Relaxed structures: amorphous Si68Mg26P6 oxide

A learned potential made each cell by melting and quenching, and DFT then relaxed it at 0 K.

A cell of the glass, with its volume free (Mg9O62P2Si24), relaxed in r2SCAN+rVV10:
97
Lattice="11.1597 0 0 0 11.1597 0 0 0 11.1597" pbc="T T T"
Si 0.646 6.472 0.082
O 6.432 7.835 0.151
O 0.134 9.783 0.351
O 10.434 7.337 0.499
Si 1.374 10.785 0.493
P 5.709 11.15 0.504
O 9.879 4.241 0.921
O 8.871 9.489 1.037
O 4.362 0.226 1.092
Si 10.325 8.806 1.128
O 7.488 5.661 1.347
O 3.216 8.197 1.293
O 1.262 5.803 1.366
Si 6.556 6.956 1.501
O 6.492 10.348 1.582
Si 8.637 4.678 1.906
O 1.747 10.936 2.034
Si 7.777 9.611 2.238
O 7.898 3.29 2.343
O 5.211 6.792 2.339
Mg 0.204 4.717 2.432
O 7.503 7.962 2.523
Si 3.918 7.715 2.723
Mg 3.575 10.629 2.68
O 10.687 8.623 2.755
O 9.543 5.461 3.011
Mg 1.235 1.114 3.417
O 0.467 2.992 3.522
O 4.246 9.058 3.476
O 2.959 6.709 3.564
Mg 9.05 7.217 3.622
O 8.248 10.291 3.551
O 3.262 1.132 3.71
O 5.637 2.567 3.667
Si 7.205 3.028 3.789
O 10.901 11.031 4.142
Si 10.968 9.424 4.185
Si 4.571 1.624 4.473
O 7.49 4.481 4.538
O 0.989 5.32 4.552
O 7.954 1.947 4.7
Mg 9.051 0.35 4.761
Si 0.441 3.794 4.936
Si 2.453 6.054 4.921
O 5.404 0.253 4.986
O 9.723 8.601 5.004
O 1.111 8.964 5.005
O 10.097 3.931 5.513
O 3.404 4.848 5.458
Si 8.645 4.678 5.692
O 9.001 6.304 5.658
O 4.114 2.379 5.818
O 1.5 3.113 5.96
O 2.369 7.074 6.163
Si 3.066 3.503 6.28
Si 9.668 7.645 6.354
Si 1.399 8.333 6.527
O 6.756 9.862 6.467
P 5.595 10.939 6.461
Mg 7.745 2.072 6.643
O 9.113 0.597 6.719
O 11.134 7.559 6.943
O 7.976 4.026 6.986
O 4.391 10.328 7.067
O 6.141 0.997 7.209
O 8.592 8.199 7.374
O 1.843 9.36 7.617
Si 7.465 9.227 7.833
O 3.264 3.586 7.87
Si 8.976 0.562 8.33
Mg 3.095 10.491 8.511
O 8.039 1.852 8.704
O 6.397 8.39 8.694
O 8.108 10.387 8.748
O 1.5 1.961 8.796
Mg 7.646 3.823 8.872
O 3.939 1.124 9.004
Si 3.034 2.448 9.029
O 10.416 0.519 9.072
Mg 5.977 1.444 9.191
O 5.814 3.448 9.406
Si 0.224 1.631 9.73
O 8.717 4.939 9.844
O 4.106 8.167 9.901
O 10.509 2.931 9.968
O 0.16 5.386 10.143
Si 5.66 8.547 10.109
Si 4.763 4.19 10.348
O 3.378 3.345 10.374
Si 10.064 4.414 10.429
O 1.638 7.483 10.445
O 5.611 10.165 10.416
O 2.483 10.021 10.65
Si 2.853 8.398 10.905
O 0.913 1.063 11.086
O 6.415 1.18 11.111
O 4.986 5.507 11.081

A cell of the glass, with its volume free (Mg10O65P2Si25), relaxed in r2SCAN+rVV10:
102
Lattice="10.9864 0 0 0 10.9864 0 0 0 10.9864" pbc="T T T"
O 7.241 10.116 0.269
Si 0.317 2.517 0.391
Si 0.506 8.041 0.486
P 8.492 10.876 0.649
O 4.349 8.82 0.843
O 1.147 3.806 0.889
Si 8.868 6.518 0.852
O 8.073 1.41 0.98
O 10.482 6.804 0.978
Si 2.64 4.292 1.207
O 3.615 3.027 1.412
O 7.97 7.71 1.41
Mg 6.274 8.852 1.408
O 8.285 5.15 1.494
O 0.052 1.6 1.669
O 0.763 8.987 1.767
O 9.248 10.252 1.802
O 6.059 2.696 2.128
O 4.396 0.588 2.248
Si 4.525 2.148 2.441
Si 7.499 2.077 2.386
Mg 0.124 10.8 2.364
Mg 3.45 9.965 2.459
O 2.576 5.199 2.553
Mg 8.741 8.71 2.933
O 8.566 3.198 3
Si 8.195 4.818 3.069
Mg 10.521 2.474 3.336
O 6.938 9.358 3.322
O 7.55 0.934 3.448
Mg 1.331 8.458 3.604
O 1.732 10.491 3.59
O 0.338 4.093 3.68
O 9.277 5.862 3.676
O 6.774 4.976 3.805
O 10.22 0.683 3.904
Si 1.621 4.968 3.859
O 3.308 8.481 3.861
O 4.156 2.634 3.962
O 10.282 8.262 4.016
O 1.029 6.495 4.195
Si 7.122 10.635 4.301
Si 10.399 6.73 4.477
O 4.97 6.671 4.639
O 5.704 0.155 4.895
O 1.798 1.818 4.895
Si 1.746 0.19 5.068
Si 3.066 2.847 5.121
O 2.538 4.384 5.083
Si 6.112 5.656 5.162
Si 4.074 7.903 5.155
O 8.426 10.424 5.328
Si 9.875 0.28 5.408
O 7.408 6.533 5.74
O 3.141 10.748 5.833
O 5.071 8.943 5.925
O 0.392 10.686 5.882
O 8.677 4.188 5.964
O 10.095 6.419 6.027
Si 4.743 10.518 6.028
O 9.648 1.677 6.232
O 5.56 4.749 6.326
Si 8.664 5.763 6.382
O 3.044 7.603 6.398
O 7.118 2.101 6.623
O 3.656 2.454 6.565
Si 8.594 2.773 6.794
O 5.323 0.151 7.397
Si 6.358 1.327 7.836
O 9.703 9.417 7.909
O 8.609 5.938 8.004
Si 2.695 7.671 7.982
Mg 4.955 4.971 8.095
O 1.127 8.03 8.071
Si 3.778 2.353 8.162
O 8.933 3.164 8.311
O 5.37 2.454 8.531
O 3.148 6.163 8.479
O 3.277 3.778 8.739
Si 0.081 9.17 8.651
O 0.97 10.537 8.744
O 7.442 0.711 8.826
O 3.103 1.053 8.768
O 3.554 8.614 9.048
Mg 8.2 9.848 9.032
P 7.636 6.539 9.104
O 7.458 8.01 9.091
O 0.832 4.97 9.189
O 6.38 5.732 9.16
Mg 9.985 4.521 9.33
Si 2.377 5.016 9.394
Si 1.945 0.393 9.684
Mg 8.786 1.859 9.749
O 8.656 6.107 10.248
O 10.721 8.673 10.202
O 1.213 1.654 10.335
O 9.368 0.071 10.41
O 9.979 3.083 10.671
Si 3.223 8.831 10.659
O 2.58 10.356 10.796
O 3.06 5.137 10.876
O 2.034 7.713 10.963

A cell of the glass, with its volume free (Mg9O62P2Si24), relaxed in r2SCAN+rVV10:
97
Lattice="10.7093 0 0 0 10.7093 0 0 0 10.7093" pbc="T T T"
O 6.959 3.474 0.185
Si 3.537 5.283 0.29
Mg 4.429 8.174 0.34
O 6.346 8.525 0.371
O 7.64 6.055 0.465
O 8.814 8.37 0.616
O 5.133 5.293 0.704
O 3.029 6.734 0.729
Si 6.443 2.039 0.772
O 2.862 3.926 0.9
O 10.497 3.51 0.999
Si 7.474 7.593 1.068
O 7.712 0.996 1.167
O 3.508 9.363 1.524
O 10.366 6.014 1.603
Mg 1.803 8.189 1.578
P 10.578 4.605 2.004
O 5.579 2.229 2.112
O 1.662 1.87 2.302
Si 2.342 3.326 2.31
O 9.983 1.131 2.489
O 1.062 9.912 2.452
O 7.139 7.392 2.636
Si 8.426 1.011 2.656
O 1.234 4.449 2.797
Si 0.755 0.68 2.897
Si 3.967 9.903 2.97
O 9.577 4.25 3.128
O 5.578 9.579 3.055
O 3.83 0.792 3.347
O 1.194 7.316 3.293
O 7.889 2.327 3.433
O 3.536 3.313 3.389
O 7.074 4.885 3.357
O 8.03 10.408 3.504
Si 4.847 2.086 3.623
Si 8.192 3.853 3.795
Si 6.742 6.407 3.844
O 3.24 9.058 4.131
Mg 1.316 9.117 4.224
Si 6.553 10.171 4.175
O 5.229 6.403 4.358
O 0.751 0.412 4.622
O 5.989 0.911 4.609
Si 1.192 6.481 4.65
O 5.38 3.175 4.786
Mg 4.137 4.706 4.786
O 0.05 5.402 5.109
O 2.67 6.012 5.067
O 7.771 6.806 5.06
Mg 3.928 7.609 5.23
O 0.169 2.746 5.408
O 8.516 3.858 5.414
O 6.667 9.179 5.443
O 0.696 7.822 5.622
Si 10.114 4.11 5.817
Si 0.648 1.32 6.004
Mg 6.577 2.252 5.956
Si 7.59 8.03 6.109
O 9.026 8.72 6.418
O 2.101 1.399 6.683
O 3.776 8.661 6.79
Si 10.451 8.124 6.905
O 3.28 3.749 7.003
O 10.263 0.75 7.11
O 4.515 5.953 7.179
O 10.234 4.299 7.406
O 6.8 7.433 7.398
O 6.437 1.802 7.742
O 1.753 5.869 7.679
O 10.018 6.826 7.74
Si 2.674 2.422 7.84
Si 3.204 5.158 7.828
O 0.68 9.016 7.832
Si 0.228 5.561 8.167
Si 5.642 6.627 8.182
Si 4.124 9.083 8.239
O 5.293 10.187 8.455
O 3.897 1.69 8.575
P 9.93 0.671 8.691
Si 5.395 1.095 8.684
O 1.583 2.985 8.806
O 8.862 10.342 8.935
O 6.31 5.443 9.064
O 4.764 7.723 9.056
O 9.562 2.02 9.195
O 2.876 9.487 9.229
Si 1.248 9.4 9.306
O 0.566 0.209 9.408
O 3.532 5.04 9.394
O 0.02 5.37 9.719
Mg 0.062 3.363 9.845
O 5.823 1.158 10.283
O 0.842 8.394 10.475
Mg 7.746 9.917 10.495
Si 6.523 5.018 10.632
Mg 10.142 7.024 10.698

A cell of the glass, with its volume free (Mg9O62P2Si24), relaxed in r2SCAN+rVV10:
97
Lattice="10.8599 0 0 0 10.8599 0 0 0 10.8599" pbc="T T T"
O 1.136 4.073 0.082
Mg 10.072 0.712 0.151
Si 2.304 7.359 0.163
O 1.053 0.52 0.252
Si 6.009 4.882 0.403
O 5.093 10.362 0.632
O 6.807 1.539 0.677
O 3.092 2.001 0.724
Mg 10.156 4.076 0.684
O 9.264 5.791 0.863
Mg 3.043 4.355 0.996
O 3.016 6.223 0.968
O 4.937 4.023 1.144
O 0.939 7.702 1.098
Mg 10.019 8.785 1.118
O 6.774 6 1.354
Si 5.862 0.581 1.51
O 9.218 10.56 1.521
P 8.213 6.432 1.73
O 8.283 7.959 1.686
Si 3.292 1.791 2.314
O 4.804 1.239 2.573
O 10.153 3.699 2.589
O 6.753 10.598 2.622
Si 1.066 7.674 2.757
Si 8.404 0.008 2.864
O 3.021 3.286 2.986
O 2.532 8.343 3.036
O 2.3 0.77 3.072
O 8.404 1.629 3.105
O 10.647 8.59 3.112
O 8.426 6.116 3.242
Si 9.665 2.52 3.538
O 0.831 6.261 3.602
O 10.84 1.509 3.91
Mg 9.996 5.191 3.9
Mg 8.212 8.05 3.913
Mg 5.464 9.923 4.016
O 8.726 10.004 4.165
O 6.273 8.16 4.251
Si 1.432 1.048 4.426
Si 3.018 3.583 4.63
Si 2.948 8.485 4.61
O 9.234 3.379 4.869
O 3.74 9.849 4.89
O 2.339 4.95 5.041
O 3.919 7.238 5.036
Mg 10.498 9.302 4.972
O 4.543 3.63 5.147
O 2.224 2.263 5.224
O 1.482 7.961 5.247
Si 1.35 6.225 5.385
Si 5.487 7.375 5.429
O 1.122 10.666 5.395
O 6.017 5.869 5.723
O 9.065 7.8 5.696
O 10.744 5.436 5.759
O 6.908 3.418 6.04
Si 5.604 4.351 6.139
Si 8.457 3.136 6.278
O 8.599 1.581 6.74
O 5.628 8.385 6.696
O 1.632 6.366 7.039
Mg 2.116 10.453 7.081
O 9.13 4.141 7.323
Si 9.06 7.791 7.294
Si 10.416 5.16 7.378
O 10.065 9.121 7.516
O 6.945 10.538 7.541
O 5.082 4.298 7.661
O 2.677 8.81 7.667
Si 6.381 9.038 7.939
Si 7.958 0.833 8.022
O 9.791 6.528 7.987
O 3.967 6.622 8.102
Si 2.482 7.306 8.066
O 7.72 8.124 8.163
O 0.591 4.345 8.312
O 0.721 10.822 8.362
P 10.404 10.008 8.75
Si 4.423 5.256 8.791
O 9.182 0.174 8.925
O 7.301 1.898 9.028
O 1.925 2.244 9.2
O 5.393 9.224 9.197
Si 1.639 3.831 9.432
O 3.143 4.472 9.413
O 1.754 7.05 9.516
O 3.381 0.159 9.641
O 5.461 5.66 9.943
O 10.356 9.292 10.057
Si 4.255 9.762 10.229
Si 2.277 1.156 10.367
Si 7.659 2.478 10.518
O 7.243 4.001 10.657
O 9.24 2.432 10.83
O 3.272 8.662 10.823

A cell of the glass, with its volume free (Mg9O62P2Si24), relaxed in r2SCAN+rVV10:
97
Lattice="10.6994 0 0 0 10.6994 0 0 0 10.6994" pbc="T T T"
Si 6.831 5.527 0.067
O 0.228 5.89 0.41
O 0.173 2.509 0.604
O 8.519 1.299 0.694
O 1.901 0.398 0.886
Mg 3.602 1.454 1.091
O 7.088 4.903 1.548
O 3.372 5.497 1.485
O 9.394 6.897 1.694
O 3.585 8.639 1.666
O 2.48 3.015 1.843
Mg 5.496 9.354 1.841
O 10.164 10.262 1.75
Si 8.661 0.15 1.89
O 7.559 9.685 1.854
Si 0.82 2.948 2.024
O 4.884 3.588 2.136
Si 0.929 0.144 2.152
Si 0.153 6.131 2.209
O 1.459 7.162 2.292
Si 3.404 4.23 2.448
O 4.691 0.612 2.455
O 0.376 4.429 2.455
Mg 8.081 7.958 2.616
Si 6.328 4.056 2.695
Si 2.431 8.356 2.752
O 0.677 1.592 2.925
O 6.095 7.703 3.109
O 1.564 9.713 3.106
O 7.229 2.831 3.151
O 8.704 0.805 3.372
O 10.407 6.411 3.797
O 2.955 4.667 3.933
Si 4.834 1.097 4.005
O 6.046 5.078 3.974
Si 7.545 1.58 4.152
O 3.193 8.214 4.222
Si 6.412 6.678 4.294
O 6.331 0.545 4.408
O 8.038 6.875 4.382
O 4.787 2.592 4.532
O 3.627 0.259 4.82
Si 9.436 6.112 4.989
O 1.96 2.76 5.277
P 2.14 4.262 5.318
O 8.828 4.638 5.294
Si 3.582 9.386 5.254
O 0.943 5.089 5.522
O 8.03 2.151 5.566
Mg 5.008 4.18 5.599
O 5.789 6.662 5.815
O 5.059 9.091 5.848
Mg 2.483 1.244 6.348
Si 8.823 3.358 6.259
O 3.267 4.606 6.335
O 9.677 6.951 6.338
O 2.49 9.519 6.488
O 10.272 2.917 6.704
Si 5.326 7.843 6.85
O 3.977 1.894 7.454
O 3.877 7.537 7.517
O 7.917 3.708 7.588
O 5.526 4.267 7.552
O 1.29 7.372 7.618
Si 10.354 7.454 7.68
Si 2.521 8.42 7.738
O 1.304 1.414 8.021
O 6.389 8.12 8.03
O 9.934 9.004 7.955
Si 0.361 2.738 8.11
Mg 3.318 3.727 8.11
O 5.529 10.506 8.284
P 6.604 3.622 8.374
O 1.315 3.981 8.495
Si 4.846 1.23 8.626
O 6.243 2.18 8.767
O 10.042 6.48 8.944
O 9.745 2.573 9.122
O 2.521 9.262 9.1
Si 6.336 9.367 9.13
Mg 1.193 5.7 9.389
Si 9.451 9.566 9.407
O 7.866 9.868 9.375
Mg 1.945 0.366 9.606
O 6.927 4.28 9.715
O 10.305 0.209 9.815
O 3.918 1.105 9.932
O 3.841 4.075 9.926
O 2.892 6.586 9.913
Si 9.791 1.665 10.443
O 7.985 6.55 10.393
Mg 3.64 8.35 10.462
O 9.838 8.457 10.49
O 5.523 9.042 10.476
Si 3.856 5.498 10.611
O 5.368 6.173 10.65
Si 9.604 6.842 10.66

A cell of the glass, with its volume free (Mg10O65P2Si25), relaxed in r2SCAN+rVV10:
102
Lattice="11.322 0 0 0 11.322 0 0 0 11.322" pbc="T T T"
O 6.433 11.105 0.052
Mg 1.425 5.548 0.204
O 6.51 7.064 0.205
O 4.893 9.156 0.194
Mg 10.933 8.299 0.457
Si 4.738 10.786 0.563
O 8.268 5.221 0.701
O 10.907 5.307 0.882
O 2.989 10.436 1.033
O 8.5 1.566 1.216
Si 7.334 6.347 1.39
O 1.789 3.993 1.561
Mg 6.951 0.416 1.908
O 5.092 0.073 1.995
Mg 11.179 3.693 2
O 8.151 7.452 2.205
O 10.659 8.197 2.307
O 0.979 10.923 2.316
O 6.34 5.648 2.435
P 2.342 10.223 2.351
O 4.28 4.159 2.497
O 3.876 6.757 2.468
O 2.123 8.725 2.613
O 10.897 1.817 2.656
Si 2.82 3.506 2.686
O 3.072 1.91 2.841
Si 4.871 5.558 3.022
Mg 8.922 2.132 3.128
Si 9.435 7.722 3.165
O 9.791 4.021 3.338
O 8.101 0.049 3.38
Si 0.195 0.586 3.422
Si 2.751 7.472 3.41
O 3.087 10.722 3.609
O 1.552 6.405 3.676
Si 2.909 0.956 4.125
O 2.211 3.916 4.163
O 9.596 6.484 4.231
O 8.899 8.879 4.213
O 10.529 10.915 4.168
Si 8.957 10.531 4.396
O 1.322 1.05 4.539
O 7.706 2.45 4.625
Si 9.869 4.951 4.634
O 4.847 5.654 4.646
Si 1.581 5.263 4.834
O 3.453 7.843 4.827
O 0.11 4.749 5.293
O 3.831 1.167 5.41
Si 3.955 6.538 5.694
O 10.032 1.994 5.843
Si 8.59 2.807 5.869
O 8.956 4.421 5.88
O 2.58 5.699 6.039
O 8.798 10.514 6.013
O 11.303 7.804 6.05
Mg 9.532 8.634 6.12
Mg 0.38 2.831 6.36
Si 3.521 1.618 6.935
O 4.799 6.912 6.98
Mg 9.609 0.538 7.099
O 2.133 2.376 7.112
O 4.752 2.696 7.284
O 8.025 2.222 7.353
Si 11.195 7.465 7.598
O 3.626 0.361 7.966
O 11.168 5.88 7.952
O 9.736 8.136 7.995
O 11.222 3.224 8.193
Si 5.556 6.431 8.338
O 7.114 6.521 8.37
O 10.738 0.074 8.498
O 5.016 4.864 8.528
O 1.07 8.112 8.491
P 4.859 3.356 8.695
O 7.113 0.258 8.823
Si 7.469 1.871 8.826
Si 11.133 4.628 8.964
Mg 1.73 2.814 9.08
Mg 8.464 7.523 9.239
O 6.198 2.81 9.267
Si 3.104 11.239 9.446
O 3.678 3.014 9.528
O 4.893 7.352 9.529
O 2.785 9.653 9.546
O 1.68 0.748 9.711
Si 0.148 0.072 9.884
O 1.156 4.559 9.897
O 9.774 4.768 9.874
Si 1.508 8.711 9.899
O 7.007 9.024 9.853
O 8.591 2.057 9.957
Si 7.318 10.619 10.142
O 4.193 0.291 10.548
O 0.367 9.839 10.49
Si 5.752 8.158 10.636
O 8.819 10.858 10.72
O 9.581 7.205 10.842
O 10.805 1.05 11.037
O 1.415 7.593 11.073
Si 9.176 1.115 11.163
Si 9.651 5.624 11.25
